Relaxed surfaces of Na2Se2O7 (C2/c)

Miller indices refer to the conventional cell with roughly a = 12.5 Å, b = 7.1 Å, c = 7.1 Å, beta = 93.0°. A slab's termination, or an adsorbate's site, needn't be the most stable one. Unless it was free, the lattice is the bulk crystal's, which may come from another functional.

A (100) slab (8 Na, 28 O and 8 Se atoms), relaxed in r2SCAN with the first 20 atoms held:
44
Lattice="6.8918 0 0 0 6.9844 0 0 0 25.455" pbc="T T F"
O 6.232 2.142 10.321
O 2.786 4.842 10.321
Se 5.02 1.271 10.963
Se 1.574 5.714 10.963
Na 1.539 2.433 11.355
Na 4.985 4.551 11.355
O 3.935 2.246 11.672
O 0.489 4.739 11.672
O 2.009 0.032 11.805
O 5.455 6.952 11.805
O 2.413 3.46 13.65
O 5.859 3.524 13.65
O 0.487 1.247 13.783
O 3.933 5.738 13.783
Na 2.882 1.059 14.1
Na 6.328 5.925 14.1
Se 6.293 2.222 14.492
Se 2.848 4.763 14.492
O 5.082 1.35 15.134
O 1.636 5.635 15.134
O 3.036 0.037 7.318
O 6.482 6.948 7.318
O 4.401 2.43 7.616
O 0.955 4.554 7.616
Na 6.768 2.279 8.028
Na 3.322 4.705 8.028
Se 3.367 1.33 8.214
Se 6.813 5.654 8.214
O 2.093 2.085 8.883
O 5.539 4.9 8.883
O 4.218 0.489 9.572
O 0.772 6.495 9.572
O 0.204 3.003 15.883
O 3.65 3.982 15.883
O 2.329 1.408 16.572
O 5.775 5.577 16.572
Se 1.055 2.162 17.241
Se 4.501 4.822 17.241
Na 4.546 1.213 17.427
Na 1.1 5.772 17.427
O 0.02 1.062 17.839
O 3.466 5.922 17.839
O 1.386 3.455 18.137
O 4.832 3.529 18.137

A (310) slab (12 Na, 42 O and 12 Se atoms), relaxed in r2SCAN with the first 30 atoms held:
66
Lattice="6.8918 0 0 -0.494 12.1943 0 0 0 27.815" pbc="T T F"
O 2.413 5.428 12.036
O 5.859 5.483 12.003
O 2.292 11.105 12.043
Se 2.848 6.978 12.093
Se 1.08 12.183 12.148
O 2.009 1.538 12.205
O 5.455 1.483 12.238
O 1.636 8.056 12.198
Na 4.491 11.385 13.08
O 0.487 3.594 13.283
O -0.005 11.708 13.257
Se 6.293 4.795 13.393
O 5.738 8.786 13.424
Na 2.882 3.595 13.651
O 3.687 6.968 13.677
O 0.241 6.192 14.138
Na 1.045 9.565 14.164
O 5.082 4.374 14.391
Se 4.526 8.365 14.422
O 3.441 9.566 14.532
O 3.933 1.452 14.558
Na 6.328 1.775 14.735
O 2.292 5.105 15.617
O 1.919 11.622 15.61
O 5.365 11.677 15.577
Se 2.848 0.977 15.667
Se 1.08 6.182 15.722
O 1.636 2.055 15.773
O 1.515 7.732 15.779
O 4.961 7.677 15.812
O 4.543 1.402 7.404
Na 6.801 1.309 8.083
Se 3.421 0.865 8.431
O 5.956 11.241 8.415
O 2.507 11.504 8.354
O 2.153 1.879 8.602
O 6.272 2.653 9.927
O 0.479 9.424 9.932
Se 6.317 10.657 9.868
O 4.25 0.824 10.044
Na 2.828 9.829 10.141
O 0.261 12.113 10.547
Na 1.571 3.25 10.662
O 5.051 10.352 10.839
Se 5.014 2.217 10.869
O 3.888 3.359 11.033
O 3.906 7.518 10.985
Na 6.257 7.752 11.408
Na 4.563 5.408 16.407
O 0.022 5.642 16.83
O 0.04 9.801 16.783
Se 5.805 10.943 16.946
O 5.769 2.808 16.976
Na 2.356 9.91 17.153
O 3.666 1.047 17.268
Na 1.1 3.331 17.674
O 0.172 0.142 17.771
Se 4.503 2.503 17.947
O 3.449 3.736 17.883
O 4.548 10.507 17.888
O 1.775 11.281 19.213
Se 1.001 0.1 19.384
O 4.863 1.919 19.4
O 1.421 1.656 19.461
Na 4.019 11.851 19.732
O 6.276 11.758 20.411
